Relaxed surfaces of Ga3SbAs3Al (Pmm2)

Miller indices refer to the conventional cell with roughly a = 4.1 Å, b = 8.2 Å, c = 5.8 Å. A slab's termination, or an adsorbate's site, needn't be the most stable one. Unless it was free, the lattice is the bulk crystal's, which may come from another functional.

A (010) slab (2 Al, 6 As, 6 Ga and 2 Sb atoms), relaxed in r2SCAN with the first 8 atoms held:
16
Lattice="4.0928 0 0 0 5.7807 0 0 0 28.5411" pbc="T T F"
As 0 1.329 11.102
Ga 2.046 2.729 11.064
Ga 0 0.045 13.214
Sb 2.046 4.229 13.214
As 0 1.329 15.327
Ga 2.046 2.729 15.365
As 2.046 4.222 17.308
Al 0 5.616 17.308
As 0 1.186 6.977
Ga 2.046 2.348 7.623
As 2.046 4.258 9.11
Al 0 5.657 9.071
As 0 1.372 19.247
Ga 2.046 2.798 19.354
Ga 0 5.381 20.889
Sb 2.046 4.05 21.728

A (010) slab (4 Al, 12 As, 12 Ga and 4 Sb atoms), relaxed in r2SCAN:
32
Lattice="4.0928 0 0 0 11.5615 0 0 0 30.6533" pbc="T T F"
Sb 2.046 9.84 6.819
Ga 0 11.094 7.652
As 0 7.006 9.002
Ga 2.046 8.383 9.165
As 0 1.372 9.291
Ga 2.046 2.605 9.752
Al 0 5.85 11.11
As 2.046 10.026 11.13
As 2.046 4.409 11.29
Al 0 11.391 11.334
Ga 2.046 8.609 13.127
As 0 1.408 13.242
Ga 2.046 2.815 13.213
As 0 7.209 13.192
Ga 0 5.923 15.282
Sb 2.046 10.106 15.301
Ga 0 0.142 15.371
Sb 2.046 4.325 15.353
As 0 7.189 17.412
Ga 2.046 8.596 17.44
As 0 1.428 17.461
Ga 2.046 2.828 17.527
Al 0 5.61 19.32
As 2.046 10.19 19.363
Al 0 0.069 19.543
As 2.046 4.245 19.523
Ga 2.046 8.386 20.901
As 0 7.152 21.363
Ga 2.046 2.602 21.488
As 0 1.225 21.651
Ga 0 5.314 23.001
Sb 2.046 4.059 23.834

A (100) slab (3 Al, 9 As, 9 Ga and 3 Sb atoms), relaxed in r2SCAN with the first 8 atoms held:
24
Lattice="5.7807 0 0 0 8.1867 0 0 0 24.512" pbc="T T F"
Sb 4.229 0 11.233
Ga 2.729 2.15 11.233
As 4.222 4.093 11.233
Ga 2.729 6.036 11.233
Ga 0.045 0 13.279
As 1.329 2.112 13.279
Al 5.616 4.093 13.279
As 1.329 6.074 13.279
Sb 4.376 0 6.726
As 4.358 4.093 7.024
Ga 3.143 2.115 7.657
Ga 3.143 6.071 7.657
Ga 5.727 0 9.047
Al 5.601 4.093 9.146
As 1.288 2.088 9.219
As 1.288 6.099 9.219
As 4.19 4.093 15.299
Sb 4.196 0 15.359
Ga 2.69 2.144 15.367
Ga 2.69 6.043 15.367
Al 0.254 4.093 16.887
Ga 0.415 0 16.999
As 1.512 2.109 17.545
As 1.512 6.077 17.545

A (122) slab (5 Al, 15 As, 15 Ga and 5 Sb atoms), relaxed in r2SCAN with the first 8 atoms held:
40
Lattice="10.0219 0 0 3.3344 9.45 0 0 0 22.6587" pbc="T T F"
Ga 10.026 7.183 11.23
As 7.53 0.066 11.282
Sb 0.895 2.406 11.321
Ga 3.517 2.399 11.334
As 4.293 4.753 11.347
Al 6.773 4.792 11.28
As 7.577 7.134 11.316
Ga 13.33 9.432 11.428
Sb 4.125 4.85 6.839
As 10.811 2.555 7.019
As 7.436 0.219 7.059
As 7.584 7.282 7.083
Ga 9.759 0.469 7.653
Ga 3.132 2.592 7.695
Ga 6.605 5.136 7.676
Al 9.902 7.507 7.744
Ga 10.05 3.62 9.128
Al 6.773 1.249 9.193
Ga 3.386 5.775 9.248
Ga 6.875 8.285 9.236
As 4.302 1.196 9.314
As 7.588 3.596 9.271
As 10.93 5.929 9.268
Sb 4.242 8.253 9.265
As 4.28 1.169 13.336
As 7.577 3.56 13.295
Ga 6.751 1.217 13.37
Sb 10.92 5.971 13.408
As 4.284 8.259 13.372
Al 6.764 8.289 13.379
Ga 10.042 3.509 13.546
Ga 3.526 5.899 13.451
Al 3.199 2.722 14.854
Ga 6.495 5.059 14.866
Ga 9.974 0.34 14.982
Ga 9.7 7.539 15.072
As 7.347 7.241 15.543
As 0.898 2.475 15.617
As 4.197 4.824 15.571
Sb 7.475 0.338 15.802

A (001) slab (6 Al, 18 As, 18 Ga and 6 Sb atoms), relaxed in r2SCAN with the first 28 atoms held:
48
Lattice="8.1867 0 0 0 8.1856 0 0 0 31.6222" pbc="T T F"
As 2.112 0 11.521
As 6.074 0 11.521
As 2.112 4.093 11.521
As 6.074 4.093 11.521
Ga 2.15 2.046 12.921
Ga 6.036 2.046 12.921
Ga 2.15 6.139 12.921
Ga 6.036 6.139 12.921
Sb 0 2.046 14.421
As 4.093 2.046 14.414
Sb 0 6.139 14.421
As 4.093 6.139 14.414
Al 4.093 0 15.808
Al 4.093 4.093 15.808
Ga 0 0 16.018
Ga 0 4.093 16.018
As 2.112 0 17.302
As 6.074 0 17.302
As 2.112 4.093 17.302
As 6.074 4.093 17.302
Ga 2.15 2.046 18.701
Ga 6.036 2.046 18.701
Ga 2.15 6.139 18.701
Ga 6.036 6.139 18.701
Sb 0 2.046 20.202
As 4.093 2.046 20.195
Sb 0 6.139 20.202
As 4.093 6.139 20.195
Ga 6.092 2.046 8.397
Ga 2.094 6.139 8.397
Sb 0.385 2.046 8.455
Sb 7.802 6.139 8.455
As 3.821 2.046 8.586
As 4.366 6.139 8.586
Al 4.093 0 10.048
Al 4.093 4.093 10.048
Ga 0 0 10.172
Ga 0 4.093 10.172
Al 4.093 0 21.62
Al 4.093 4.093 21.62
Ga 0 0 21.81
Ga 0 4.093 21.81
As 6.076 0.24 23.205
As 6.076 3.853 23.205
As 2.111 4.333 23.205
As 2.111 7.946 23.205
Ga 2.147 2.046 23.321
Ga 6.039 6.139 23.321

A (100) slab (6 Al, 18 As, 18 Ga and 6 Sb atoms), relaxed in r2SCAN:
48
Lattice="8.1867 0 0 0 11.5615 0 0 0 26.5585" pbc="T T F"
Sb 0 1.436 6.71
As 4.093 1.474 7.01
Ga 2.106 2.598 7.651
Ga 6.08 2.598 7.651
As 2.117 10.176 8.943
As 6.069 10.176 8.943
Ga 0 11.449 8.978
Al 4.093 0.091 9.11
As 2.088 4.502 9.213
As 6.099 4.502 9.213
Ga 0 5.667 9.601
Al 4.093 5.774 9.713
Sb 0 1.568 11.1
Ga 2.151 9.093 11.084
Ga 6.036 9.093 11.084
As 4.093 1.613 11.167
As 4.093 7.549 11.309
Sb 0 7.571 11.286
Ga 2.134 3.065 11.366
Ga 6.053 3.065 11.366
Ga 0 0.07 13.248
Al 4.093 0.293 13.24
As 2.115 10.348 13.247
As 6.072 10.348 13.247
As 2.115 4.567 13.312
As 6.072 4.567 13.312
Ga 0 5.851 13.31
Al 4.093 6.073 13.319
As 4.093 1.768 15.25
Ga 2.134 8.846 15.192
Ga 6.053 8.846 15.192
Sb 0 1.79 15.272
As 4.093 7.394 15.392
Ga 2.151 3.312 15.475
Ga 6.036 3.312 15.475
Sb 0 7.348 15.458
Al 4.093 11.554 16.846
Ga 0 11.448 16.958
As 2.088 10.283 17.346
As 6.099 10.283 17.346
Al 4.093 5.872 17.449
As 2.117 4.396 17.616
As 6.069 4.396 17.616
Ga 0 5.669 17.581
Ga 2.106 8.379 18.908
Ga 6.08 8.379 18.908
As 4.093 7.254 19.549
Sb 0 7.217 19.848
